Relaxed structures: β-Al0.5In0.25Ga1.25O3/β-Al1.5In0.25Ga0.25O3 on β-Al0.75Ga1.25O3(010)

Each layer is strained to the substrate's lattice, and an alloy is one ordered cell. In a superlattice, the layers' middles were held while the interfaces relaxed.

A superlattice of the two layers (Al28Ga21In7O84), relaxed in r2SCAN:
140
Lattice="5.738 0 0 -2.9034 11.7321 0 0 0 21.2529" pbc="T T T"
Ga 4.266 0.969 0.013
O 0.164 1.772 0.025
O 2.633 1.854 0.027
In 2.92 4.013 0.032
O 0.092 5.964 0.047
O 0.082 9.74 0.004
O 2.656 9.858 0.026
Al -1.489 10.645 0.018
Al 1.281 1.736 1.544
Ga 2.878 7.107 1.508
O -1.224 7.889 1.484
O 1.272 8.018 1.485
Al 1.485 9.89 1.54
O -1.465 11.617 1.493
O 1.334 11.694 1.549
O 1.438 3.713 1.557
O 4.306 3.875 1.552
Ga 0.034 4.91 1.551
Ga 4.268 0.97 3.082
O 0.169 1.774 3.077
O 2.634 1.848 3.074
In 2.934 3.997 3.085
O 0.089 5.901 3.096
O 2.845 6.11 3.058
Ga -0.092 7.823 3.064
O 0.141 9.763 3.08
O 2.628 9.799 3.08
Ga -1.494 10.67 3.07
Al 1.27 1.758 4.62
O 1.451 3.701 4.62
O 4.306 3.847 4.62
Ga 0.035 4.877 4.62
Ga 2.869 7.088 4.62
O -1.253 7.901 4.62
O 1.28 8.01 4.62
Al 1.483 9.892 4.62
O -1.472 11.66 4.62
O 1.351 11.7 4.62
Ga 4.27 0.97 6.161
O 0.163 1.794 6.161
O 2.635 1.848 6.161
In 2.94 3.983 6.161
O 0.082 5.885 6.161
O 2.838 6.088 6.161
Ga -0.08 7.816 6.161
O 0.142 9.767 6.161
O 2.627 9.803 6.161
Ga -1.493 10.664 6.161
Al 1.27 1.75 7.699
O 1.445 3.696 7.695
O 4.305 3.841 7.698
Ga 0.03 4.875 7.692
Ga 2.867 7.091 7.705
O -1.256 7.908 7.704
O 1.279 8.012 7.702
Al 1.481 9.89 7.695
O -1.469 11.655 7.701
O 1.348 11.698 7.7
Ga 4.266 0.96 9.245
O 0.166 1.764 9.237
O 2.631 1.839 9.236
In 2.928 3.986 9.227
O 0.092 5.899 9.214
O 0.144 9.769 9.24
O 2.622 9.807 9.237
Ga -1.495 10.662 9.242
O 2.844 6.1 9.255
Ga -0.086 7.822 9.251
O 4.312 3.865 10.748
Al 1.275 1.724 10.772
O 1.435 3.695 10.76
Ga 0.037 4.901 10.753
Ga 2.877 7.106 10.796
O -1.227 7.892 10.819
O 1.271 8.018 10.818
Al 1.478 9.903 10.769
O -1.462 11.611 10.812
O 1.338 11.721 10.81
Al 4.268 0.961 12.282
O 0.125 1.726 12.273
O 2.683 1.822 12.27
In 2.931 3.994 12.267
O 0.091 5.962 12.25
Al -0.055 7.838 12.3
O 0.085 9.739 12.29
O 2.659 9.846 12.272
Al -1.489 10.635 12.28
O 2.838 6.119 12.35
O 4.232 0.013 13.773
Al 1.278 1.7 13.774
O 1.42 3.691 13.768
O 4.322 3.871 13.779
Ga 0.037 4.922 13.762
Al 2.889 7.131 13.791
O -1.235 7.845 13.778
O 1.306 7.999 13.772
Al 1.47 9.909 13.767
O -1.457 11.569 13.775
Al 4.262 0.953 15.269
O 0.129 1.699 15.269
O 2.678 1.822 15.269
In 2.909 4.023 15.269
O 0.103 5.97 15.269
O 2.845 6.179 15.269
Al -0.065 7.835 15.269
O 0.084 9.728 15.269
O 2.654 9.849 15.269
Al -1.491 10.632 15.269
O 4.227 0.008 16.765
Al 1.282 1.692 16.765
O 1.414 3.694 16.765
O 4.31 3.879 16.765
Ga 0.03 4.922 16.765
Al 2.887 7.128 16.765
O -1.237 7.845 16.765
O 1.305 7.999 16.765
Al 1.47 9.903 16.765
O -1.452 11.562 16.765
Al 4.264 0.964 18.251
O 0.131 1.708 18.263
O 2.68 1.828 18.268
In 2.914 4.028 18.271
O 0.101 5.965 18.273
O 2.845 6.18 18.252
Al -0.068 7.832 18.258
O 0.081 9.722 18.263
O 2.66 9.837 18.266
Al -1.49 10.637 18.27
Al 2.891 7.128 19.742
O 1.326 11.716 19.713
Al 1.283 1.712 19.758
O 1.423 3.707 19.765
O 4.315 3.877 19.774
Ga 0.032 4.927 19.784
O -1.233 7.838 19.761
O 1.308 7.997 19.77
Al 1.474 9.896 19.769
O -1.461 11.576 19.769
O 2.838 6.132 21.197
Al -0.058 7.84 21.247
